Relaxed structures from a DFT study of randomly placed interstitial C atoms in Rh (Fm-3m); 2.9 per 100 lattice sites

They can include metastable forms, forms that only their symmetry keeps from distorting, and reference structures, such as a clean host or a free molecule. Many lattices were held, and may come from another functional. Learned potentials proposed many of the starting structures, and made any amorphous part.

A periodic cell (6 C and 208 Rh atoms), relaxed in PBEsol with the lattice free:
214
Lattice="3.7976 -9.4849 9.4872 3.7944 -7.6011 -11.3964 13.2874 5.6951 0.006" pbc="T T T"
Rh 17.057 -1.934 -11.361
Rh 5.691 -7.607 -9.498
Rh 11.39 -5.804 -9.499
Rh 7.601 -5.712 -9.49
Rh 9.395 -3.801 -9.484
C 11.387 -3.805 -9.497
Rh 13.38 -3.806 -9.5
Rh 17.071 -3.809 -9.491
Rh 15.182 -1.897 -9.491
Rh 5.681 -9.47 -7.636
Rh 9.522 -9.469 -7.626
Rh 3.8 -7.579 -7.607
Rh 7.597 -7.595 -7.612
Rh 11.395 -7.601 -7.587
Rh 5.698 -5.692 -7.601
Rh 9.467 -5.727 -7.568
Rh 13.306 -5.733 -7.577
Rh 17.074 -5.721 -7.622
Rh 7.59 -3.802 -7.577
Rh 15.173 -3.808 -7.597
Rh 13.303 -1.891 -7.575
Rh 15.198 0.003 -7.596
Rh 11.382 -3.811 -7.501
Rh 17.083 -3.799 -5.806
Rh 13.275 0.005 -5.783
Rh 5.607 -11.424 -5.731
C 7.598 -11.387 -5.704
Rh 9.596 -11.378 -5.716
Rh 11.401 -9.476 -5.702
Rh 7.604 -9.391 -5.709
Rh 5.716 -7.562 -5.729
Rh 9.51 -7.592 -5.69
Rh 13.286 -7.606 -5.697
Rh 17.065 -7.626 -5.713
Rh 3.807 -5.689 -5.717
Rh 7.595 -5.694 -5.692
Rh 11.387 -5.714 -5.689
Rh 15.165 -5.733 -5.723
Rh 5.706 -3.802 -5.697
Rh 9.471 -3.809 -5.688
Rh 13.291 -3.81 -5.706
Rh 7.59 -1.904 -5.69
Rh 11.351 -1.916 -5.71
Rh 15.189 -1.899 -5.74
Rh 9.521 -13.211 -3.778
Rh 11.407 -11.377 -3.798
Rh 15.18 -11.376 -3.812
Rh 5.781 -9.462 -3.772
Rh 9.522 -9.462 -3.775
Rh 13.287 -9.486 -3.807
Rh 17.07 -9.499 -3.807
Rh 7.607 -7.567 -3.79
Rh 11.394 -7.59 -3.794
Rh 15.163 -7.607 -3.802
Rh 18.956 -7.628 -3.77
Rh 3.81 -7.504 -3.801
Rh 17.068 -5.809 -3.791
Rh 5.712 -5.683 -3.8
Rh 9.497 -5.695 -3.793
Rh 13.278 -5.716 -3.795
Rh 3.813 -3.79 -3.792
Rh 7.596 -3.798 -3.797
Rh 11.373 -3.809 -3.797
Rh 15.098 -3.816 -3.793
C 17.091 -3.814 -3.807
Rh 13.267 -1.987 -3.792
Rh 5.716 -1.907 -3.796
Rh 9.483 -1.915 -3.791
Rh 7.603 -0.006 -3.799
Rh 11.279 0 -3.79
C 13.272 0.007 -3.788
Rh 15.271 0.017 -3.791
Rh 13.279 1.994 -3.784
Rh 7.594 -11.395 -3.702
Rh 15.181 -13.289 -2.005
Rh 7.573 -13.291 -1.873
Rh 11.418 -13.261 -1.89
Rh 5.701 -11.43 -1.873
Rh 9.514 -11.38 -1.887
Rh 13.267 -11.356 -1.929
Rh 17.095 -11.367 -1.929
Rh 7.623 -9.468 -1.885
Rh 11.393 -9.478 -1.895
Rh 15.178 -9.492 -1.913
Rh 18.974 -9.506 -1.884
Rh 9.505 -7.578 -1.898
Rh 13.277 -7.599 -1.9
Rh 17.067 -7.615 -1.887
Rh 5.73 -7.54 -1.874
Rh 3.803 -5.676 -1.885
Rh 7.607 -5.675 -1.903
Rh 11.387 -5.699 -1.898
Rh 15.146 -5.736 -1.877
Rh 1.925 -3.765 -1.866
Rh 5.705 -3.791 -1.898
Rh 9.492 -3.804 -1.899
Rh 13.274 -3.809 -1.878
Rh 3.821 -1.903 -1.894
Rh 7.598 -1.908 -1.902
Rh 11.357 -1.927 -1.871
Rh 5.708 -0.02 -1.905
Rh 9.481 -0.01 -1.89
Rh 11.36 1.922 -1.873
Rh 13.272 3.795 -1.875
Rh 9.495 -15.191 -1.806
Rh 17.069 -3.802 -1.806
Rh 15.175 -1.896 -1.846
Rh 13.279 0.007 -1.791
Rh 5.709 -9.487 -0.097
Rh 7.584 -15.19 -0.003
Rh 9.504 -13.281 0.004
Rh 7.633 -11.409 -0.022
Rh 11.389 -11.37 0.006
Rh 15.178 -11.291 -0.003
Rh 9.506 -9.478 -0.009
Rh 13.272 -9.482 -0.003
Rh 17.086 -9.495 -0.001
Rh 3.776 -7.551 -0.023
Rh 7.633 -7.551 -0.021
Rh 11.393 -7.585 -0.001
Rh 15.169 -7.607 0
Rh 18.978 -7.608 -0.002
Rh 5.705 -5.673 -0.013
Rh 9.502 -5.681 -0.001
Rh 13.273 -5.702 0.004
Rh 17.05 -5.74 -0.022
Rh 3.804 -3.788 0.005
Rh 7.601 -3.787 -0.005
Rh 11.383 -3.805 0.003
Rh 15.16 -3.808 -0.003
Rh 1.898 -1.898 0.019
Rh 5.708 -1.904 -0.008
Rh 9.489 -1.907 0.003
Rh 13.271 -1.914 0.009
Rh 3.823 -0.031 0.019
Rh 7.597 -0.012 -0.014
Rh 11.373 -0.008 0.007
Rh 15.187 0.01 0.012
Rh 5.678 1.87 -0.014
Rh 9.505 1.869 -0.024
Rh 13.283 1.908 0.011
Rh 11.383 3.796 -0.002
Rh 7.614 -13.287 1.889
Rh 5.7 -11.484 1.88
Rh 9.502 -11.395 1.897
Rh 13.254 -11.362 1.92
C 5.7 -9.489 1.89
Rh 7.702 -9.485 1.893
Rh 11.385 -9.481 1.899
Rh 15.165 -9.485 1.904
Rh 9.507 -7.57 1.893
Rh 13.273 -7.588 1.895
Rh 17.064 -7.584 1.891
Rh 5.704 -7.493 1.888
Rh 3.784 -5.696 1.887
Rh 7.62 -5.675 1.889
Rh 11.39 -5.688 1.897
Rh 15.165 -5.705 1.894
Rh 1.884 -3.798 1.888
Rh 5.712 -3.786 1.886
Rh 9.499 -3.786 1.896
Rh 13.279 -3.801 1.9
Rh 16.984 -3.801 1.89
Rh 3.803 -1.889 1.893
Rh 7.602 -1.894 1.89
Rh 11.386 -1.905 1.898
Rh 15.171 -1.898 1.894
Rh 5.693 -0.003 1.897
Rh 9.502 -0.01 1.899
Rh 13.275 -0.006 1.89
Rh 11.385 1.884 1.897
Rh 3.798 -3.788 3.691
Rh 5.722 -13.263 3.775
Rh 7.637 -11.414 3.81
Rh 9.514 -9.486 3.801
Rh 13.274 -9.482 3.789
Rh 3.756 -7.579 3.792
Rh 7.647 -7.564 3.809
Rh 11.395 -7.583 3.796
Rh 15.144 -7.565 3.773
Rh 5.729 -5.692 3.77
Rh 9.511 -5.679 3.788
Rh 13.27 -5.687 3.796
Rh 17.051 -5.719 3.8
Rh 7.61 -3.776 3.776
Rh 11.384 -3.792 3.793
Rh 15.165 -3.802 3.797
Rh 9.496 -1.895 3.794
Rh 13.268 -1.908 3.792
Rh 11.386 -0.012 3.788
Rh 15.143 -0.031 3.76
Rh 5.702 -9.505 3.878
Rh 5.708 -7.587 5.596
Rh 5.713 -11.403 5.684
Rh 7.641 -9.516 5.668
Rh 9.513 -7.587 5.678
Rh 13.275 -7.575 5.691
Rh 3.766 -5.774 5.668
Rh 7.636 -5.665 5.663
Rh 11.387 -5.684 5.69
Rh 15.155 -5.69 5.695
Rh 9.496 -3.779 5.687
Rh 13.27 -3.794 5.687
Rh 17.043 -3.826 5.673
Rh 11.381 -1.898 5.689
Rh 15.153 -1.914 5.686
Rh 5.701 -9.589 7.589
Rh 3.694 -7.609 7.603
C 5.696 -7.598 7.592
Rh 7.697 -7.594 7.58
Rh 11.386 -7.6 7.581
Rh 9.49 -5.674 7.58
Rh 13.284 -5.683 7.585
Rh 15.173 -3.808 7.591

A periodic cell (6 C and 208 Rh atoms), relaxed in PBEsol with the lattice free:
214
Lattice="3.7956 -7.594 -11.3913 -11.3938 3.7973 -7.5966 7.5928 11.389 -3.7952" pbc="T T T"
Rh -1.887 3.683 -20.875
C -1.887 5.671 -20.869
Rh 0.108 5.687 -20.878
Rh -5.677 -1.891 -18.975
Rh -3.793 -0.005 -18.98
Rh -1.898 1.886 -18.968
Rh -3.825 3.764 -18.957
Rh 0.02 3.767 -18.957
Rh 1.896 5.689 -18.975
Rh 0.03 7.621 -18.956
Rh -1.896 5.69 -18.879
Rh -5.681 -3.786 -17.082
Rh -7.562 -1.887 -17.084
Rh -3.793 -1.897 -17.086
Rh -5.685 0.006 -17.083
Rh -1.904 -0.003 -17.092
Rh -3.799 1.892 -17.084
Rh -0.007 1.889 -17.085
Rh 3.772 1.903 -17.1
Rh -1.905 3.781 -17.082
Rh 1.883 3.79 -17.092
Rh 5.659 3.784 -17.103
Rh -3.809 5.688 -17.075
Rh 0 5.693 -17.081
Rh 3.768 5.693 -17.098
Rh -1.895 7.606 -17.074
Rh 1.885 7.59 -17.093
Rh -0.006 9.501 -17.087
Rh 5.667 5.7 -15.278
Rh -3.809 -3.798 -15.197
Rh -0.038 -3.77 -15.223
Rh -5.693 -1.89 -15.192
Rh -1.913 -1.901 -15.204
Rh 1.885 -1.894 -15.213
Rh -7.586 0.009 -15.19
Rh -3.807 -0.001 -15.199
Rh -0.01 -0.009 -15.202
Rh 3.786 -0.005 -15.19
Rh -5.7 1.901 -15.193
Rh -1.916 1.897 -15.2
Rh 1.89 1.888 -15.198
Rh 5.652 1.913 -15.183
Rh -3.807 3.796 -15.195
Rh -0.012 3.802 -15.195
Rh 3.752 3.773 -15.22
Rh 7.559 3.777 -15.205
Rh -5.691 5.687 -15.184
Rh -1.907 5.697 -15.194
Rh 1.878 5.692 -15.205
Rh -3.792 7.585 -15.185
Rh -0.018 7.59 -15.187
Rh 3.753 7.61 -15.228
Rh -1.896 9.491 -15.182
Rh 1.854 9.469 -15.217
Rh -0.008 1.895 -13.391
Rh -0.094 -5.688 -13.317
C 1.909 -5.673 -13.315
Rh -1.916 -3.785 -13.309
Rh 1.899 -3.686 -13.299
Rh -3.816 -1.914 -13.309
Rh -0.017 -1.894 -13.318
Rh 3.806 -1.898 -13.289
Rh -9.478 0.007 -13.283
Rh -5.717 0.003 -13.303
Rh -1.923 -0.024 -13.328
Rh 1.916 -0.031 -13.318
Rh 5.674 -0.017 -13.281
Rh -7.594 1.905 -13.295
Rh -3.812 1.911 -13.316
Rh 3.773 1.883 -13.297
Rh 7.503 1.887 -13.272
Rh 5.667 3.708 -13.274
Rh -5.702 3.805 -13.297
Rh -1.932 3.826 -13.325
Rh 1.908 3.804 -13.316
Rh 9.514 3.876 -13.27
Rh -3.805 5.696 -13.293
Rh -0.011 5.694 -13.304
Rh 3.689 5.702 -13.29
C 5.674 5.702 -13.276
Rh 7.673 5.71 -13.271
Rh -5.682 7.578 -13.29
Rh -1.904 7.589 -13.294
Rh 1.868 7.599 -13.289
Rh 5.698 7.688 -13.279
Rh 3.771 9.399 -13.287
Rh -3.787 9.468 -13.297
Rh -0.015 9.478 -13.29
Rh -1.892 11.387 -13.297
Rh -3.816 -0.007 -11.5
Rh 3.834 -3.765 -11.365
Rh 0.004 -3.743 -11.397
Rh -1.901 -1.921 -11.434
Rh 1.923 -1.893 -11.376
Rh 5.701 -1.9 -11.382
Rh 0.005 -0.099 -11.398
Rh -7.601 0.004 -11.404
Rh 3.801 -0.018 -11.385
Rh -9.481 1.901 -11.397
Rh -5.726 1.928 -11.422
Rh -1.99 1.926 -11.419
C -0.003 1.896 -11.386
Rh 1.989 1.885 -11.383
Rh 5.687 1.886 -11.36
Rh -7.593 3.807 -11.393
Rh -3.811 3.821 -11.405
Rh 3.771 3.777 -11.361
Rh -0.007 3.894 -11.39
Rh -5.698 5.698 -11.389
Rh -1.916 5.703 -11.395
Rh 1.895 5.693 -11.379
Rh 9.505 5.705 -11.365
Rh -3.794 7.583 -11.394
Rh -0.016 7.584 -11.394
Rh 7.634 7.62 -11.353
Rh -5.666 9.45 -11.378
Rh -1.896 9.478 -11.397
Rh 1.856 9.465 -11.365
Rh -3.76 11.352 -11.41
Rh -0.011 11.388 -11.384
Rh -1.886 13.283 -11.404
Rh 1.918 -5.674 -11.315
Rh 7.597 3.795 -11.327
Rh 5.697 5.693 -11.281
Rh 3.768 7.611 -11.348
Rh 1.917 -3.773 -9.483
Rh 0.026 -1.906 -9.469
Rh 3.813 -1.896 -9.481
Rh -5.801 0.001 -9.496
C -3.808 0.009 -9.5
Rh -1.821 -0.027 -9.46
Rh 1.93 -0.021 -9.455
Rh 5.698 -0.006 -9.484
Rh -7.595 1.913 -9.496
Rh 3.805 1.886 -9.47
Rh -3.814 2.008 -9.482
Rh -9.473 3.792 -9.5
Rh -5.716 3.812 -9.494
Rh -1.92 3.835 -9.463
Rh 1.919 3.809 -9.461
Rh 5.698 3.775 -9.48
Rh -7.589 5.699 -9.491
Rh -3.806 5.706 -9.493
Rh -0.014 5.7 -9.484
Rh 3.79 5.678 -9.485
Rh 7.619 5.698 -9.478
Rh -5.694 7.586 -9.485
Rh -1.907 7.591 -9.496
Rh 1.873 7.586 -9.488
Rh 5.717 7.597 -9.48
Rh -7.604 9.467 -9.481
Rh -3.781 9.477 -9.491
Rh -0.019 9.485 -9.499
Rh 3.79 9.488 -9.495
Rh -1.897 11.37 -9.496
Rh 1.865 11.393 -9.503
Rh -0.017 13.286 -9.49
Rh 0.006 1.909 -9.384
Rh 3.795 7.586 -7.69
Rh 1.921 -1.893 -7.578
Rh 0.016 -0.006 -7.568
Rh 3.809 0.001 -7.584
Rh -5.733 1.928 -7.574
Rh -1.889 1.931 -7.558
Rh 1.919 1.898 -7.579
Rh -11.319 3.804 -7.596
Rh -7.592 3.804 -7.591
Rh -3.814 3.813 -7.582
Rh -0.005 3.813 -7.585
Rh 3.807 3.782 -7.591
Rh -5.7 5.702 -7.594
Rh -1.912 5.708 -7.593
Rh 1.871 5.67 -7.609
Rh 5.728 5.66 -7.617
Rh -3.802 7.593 -7.596
Rh -0.015 7.595 -7.609
Rh 7.614 7.587 -7.604
Rh -1.905 9.483 -7.6
Rh 1.856 9.51 -7.631
Rh 5.728 9.509 -7.629
Rh -0.018 11.388 -7.6
Rh 3.761 11.373 -7.646
Rh 1.874 13.291 -7.611
Rh -1.868 -1.922 -7.55
Rh -3.809 0.003 -7.5
Rh 0.027 -1.895 -5.687
Rh -1.886 -0.004 -5.7
Rh 1.92 0.004 -5.691
Rh -3.824 1.917 -5.701
Rh 0.02 1.903 -5.693
Rh 3.806 1.898 -5.687
Rh -5.711 3.804 -5.699
Rh -1.911 3.822 -5.697
Rh 1.893 3.792 -5.692
Rh 3.8 5.584 -5.697
Rh -3.81 5.707 -5.707
Rh -0.014 5.691 -5.7
Rh -1.908 7.595 -5.706
Rh 1.793 7.588 -5.705
C 3.8 7.582 -5.701
Rh 5.802 7.574 -5.708
Rh 7.632 9.497 -5.705
Rh 3.776 9.579 -5.717
Rh 5.714 11.315 -5.719
Rh -1.901 1.909 -3.907
Rh 5.734 9.497 -3.87
Rh 0.04 -0.015 -3.826
Rh 1.911 1.899 -3.805
Rh 0.018 3.821 -3.822
Rh 3.803 3.788 -3.78
Rh 1.87 5.666 -3.773
Rh 3.77 7.555 -3.715
Rh 0.109 1.911 -1.902
Rh 1.909 3.803 -1.89

A periodic cell (6 C and 208 Rh atoms), relaxed in PBEsol with the lattice free:
214
Lattice="0.002 7.5978 11.3922 0.0065 -11.3953 7.5938 15.1811 -0.0048 0.0058" pbc="T T T"
Rh 0.009 -1.913 1.878
Rh 3.807 -1.912 1.9
Rh 7.586 -1.91 1.905
Rh 11.376 -1.919 1.898
Rh 1.938 -0.032 1.86
Rh 5.7 -0.013 1.892
Rh 9.47 -0.008 1.894
Rh 13.252 -0.037 1.868
C 0.072 1.885 3.725
Rh 13.208 1.891 3.712
Rh 1.902 -5.692 3.802
Rh 0.007 -3.799 3.79
Rh 3.802 -3.807 3.799
Rh 7.59 -3.818 3.793
Rh 11.387 -3.821 3.787
Rh 1.924 -1.916 3.791
Rh 5.694 -1.915 3.794
Rh 9.477 -1.93 3.79
Rh 13.28 -1.921 3.773
Rh 0.03 -0.11 3.768
Rh 3.817 -0.033 3.793
Rh 7.568 -0.011 3.784
Rh 11.358 -0.045 3.752
Rh 2.045 1.878 3.789
Rh 5.691 1.885 3.782
Rh 9.462 1.9 3.76
Rh 9.468 -0.032 5.591
Rh 7.536 1.896 5.645
Rh 1.906 -7.602 5.681
Rh 5.705 -7.602 5.683
Rh 9.487 -7.597 5.689
Rh 13.276 -7.591 5.684
Rh 3.815 -5.703 5.687
Rh 7.594 -5.713 5.688
Rh 11.384 -5.706 5.684
Rh 15.171 -5.696 5.684
Rh 1.905 -3.794 5.689
Rh 5.695 -3.816 5.688
Rh 9.489 -3.829 5.665
Rh 13.288 -3.809 5.683
Rh 0.024 -1.908 5.697
Rh 3.811 -1.912 5.695
Rh 7.562 -1.943 5.666
Rh 11.398 -1.949 5.66
Rh 13.278 -0.117 5.702
Rh 1.946 -0.047 5.726
Rh 5.691 -0.015 5.687
Rh 3.821 1.88 5.718
Rh 11.283 1.894 5.653
Rh 1.976 3.79 5.707
Rh 0.089 1.876 5.762
C 13.239 1.888 5.765
Rh 15.157 -7.604 7.548
Rh 1.905 -5.697 7.484
Rh 7.591 -11.391 7.603
Rh 11.373 -11.388 7.605
Rh 1.923 -9.503 7.562
Rh 5.71 -9.504 7.583
Rh 9.48 -9.488 7.59
Rh 13.257 -9.489 7.585
Rh 3.836 -7.629 7.55
Rh 7.598 -7.6 7.583
Rh 11.368 -7.59 7.578
Rh 5.704 -5.71 7.574
Rh 9.486 -5.7 7.582
Rh 13.277 -5.697 7.566
Rh 3.825 -3.781 7.569
Rh 7.574 -3.822 7.586
Rh 11.403 -3.82 7.586
Rh 15.164 -3.781 7.569
Rh 9.485 -2.065 7.588
Rh 1.914 -1.912 7.594
Rh 5.697 -1.917 7.596
Rh 13.29 -1.923 7.611
C 9.481 -0.129 7.592
Rh 0.043 -0.039 7.632
Rh 3.813 -0.012 7.61
Rh 7.49 -0.018 7.6
Rh 11.464 -0.048 7.635
Rh 1.945 1.884 7.624
Rh 5.692 1.894 7.606
Rh 9.461 1.897 7.623
Rh 0.043 3.723 7.645
Rh 3.82 3.786 7.614
Rh 7.482 3.813 7.608
C 9.47 3.928 7.603
Rh 13.289 1.883 7.741
Rh 11.45 3.823 7.651
Rh 15.183 -9.506 9.359
Rh 1.944 -7.682 9.449
Rh 13.242 -7.571 9.445
Rh 3.837 -9.512 9.466
Rh 7.59 -9.499 9.479
Rh 11.357 -9.492 9.464
Rh 5.711 -7.611 9.478
Rh 9.473 -7.588 9.477
C 1.904 -5.695 9.485
Rh 3.907 -5.699 9.485
Rh 7.59 -5.701 9.481
Rh 11.376 -5.687 9.476
Rh 15.085 -5.687 9.475
Rh 5.699 -3.795 9.494
Rh 9.485 -3.815 9.506
Rh 13.283 -3.79 9.492
Rh 1.907 -3.702 9.498
Rh 3.813 -1.896 9.502
Rh 7.57 -1.931 9.52
Rh 11.409 -1.939 9.53
Rh 15.182 -1.905 9.513
Rh 1.916 -0.011 9.514
Rh 5.688 -0.004 9.517
Rh 13.302 -0.031 9.537
Rh 0.038 1.883 9.532
Rh 3.807 1.888 9.515
Rh 1.944 3.768 9.538
Rh 5.688 3.801 9.522
Rh 3.81 5.697 9.512
Rh 7.563 5.732 9.532
Rh 9.485 -0.011 9.6
Rh 7.539 1.899 9.561
Rh 11.419 1.887 9.58
Rh 9.478 3.809 9.611
Rh 13.272 3.783 9.567
Rh 0.01 5.694 9.605
Rh 11.4 5.736 9.557
Rh 11.35 -7.553 11.344
Rh 3.854 -7.614 11.408
Rh 7.576 -7.59 11.375
Rh 15.184 -7.525 11.383
Rh 5.709 -5.69 11.395
Rh 9.474 -5.677 11.382
Rh 13.258 -5.678 11.38
Rh 3.838 -3.763 11.418
Rh 7.593 -3.79 11.391
Rh 11.376 -3.787 11.39
Rh 15.161 -3.758 11.422
Rh 1.908 -1.884 11.41
Rh 5.699 -1.889 11.402
Rh 9.488 -1.905 11.399
Rh 13.288 -1.893 11.409
Rh 0.015 0 11.412
Rh 3.801 0.004 11.408
Rh 7.58 -0.004 11.409
Rh 11.399 -0.013 11.418
Rh 1.911 1.891 11.414
Rh 5.684 1.899 11.421
Rh 9.487 1.894 11.419
Rh 13.303 1.883 11.428
Rh 0.017 3.776 11.414
Rh 3.806 3.794 11.411
Rh 7.577 3.801 11.416
Rh 11.392 3.797 11.427
Rh 1.924 5.685 11.395
Rh 5.694 5.697 11.403
Rh 9.479 5.708 11.409
Rh 13.278 5.691 11.412
Rh 0.004 7.589 11.38
Rh 3.814 7.591 11.384
Rh 1.938 -5.684 11.483
Rh 9.467 -7.57 13.195
Rh 0.008 -5.671 13.215
Rh 5.708 -7.592 13.285
Rh 13.244 -7.51 13.282
Rh 3.837 -5.688 13.289
Rh 7.568 -5.657 13.269
Rh 11.383 -5.649 13.262
Rh 5.704 -3.779 13.295
Rh 9.482 -3.771 13.276
Rh 13.257 -3.757 13.28
Rh 1.935 -3.748 13.276
Rh 0.006 -1.88 13.293
Rh 3.81 -1.878 13.3
Rh 7.591 -1.887 13.294
Rh 11.384 -1.886 13.299
Rh 1.907 0.013 13.303
Rh 5.696 0.005 13.301
Rh 9.49 -0.005 13.295
Rh 13.291 0.001 13.307
Rh 0.01 1.898 13.304
Rh 3.801 1.9 13.305
Rh 7.591 1.895 13.302
Rh 11.39 1.89 13.302
Rh 1.909 3.79 13.3
Rh 5.696 3.795 13.302
Rh 9.487 3.788 13.296
Rh 13.29 3.783 13.303
C 0.016 -5.683 15.208
Rh 2.02 -5.691 15.197
Rh 5.698 -5.677 15.198
Rh 13.195 -5.668 15.22
Rh 9.486 -5.532 15.204
Rh 3.813 -3.777 15.191
Rh 7.574 -3.775 15.191
Rh 11.398 -3.757 15.202
Rh 0.009 -3.691 15.196
Rh 1.917 -1.883 15.191
Rh 5.702 -1.888 15.186
Rh 9.486 -1.892 15.192
Rh 13.278 -1.883 15.197
Rh 0.007 0.007 15.191
Rh 3.802 0.009 15.189
Rh 7.597 0.001 15.186
Rh 11.386 0.002 15.19
Rh 5.699 1.895 15.189
Rh 9.49 1.885 15.183
Rh 13.289 1.894 15.188
Rh 1.938 -3.777 17.104
Rh 5.701 -3.789 17.089
Rh 9.485 -3.774 17.121
Rh 13.265 -3.762 17.124
Rh 3.814 -1.898 17.073
Rh 7.595 -1.891 17.083
Rh 11.379 -1.882 17.09
Rh 15.185 -1.897 17.097
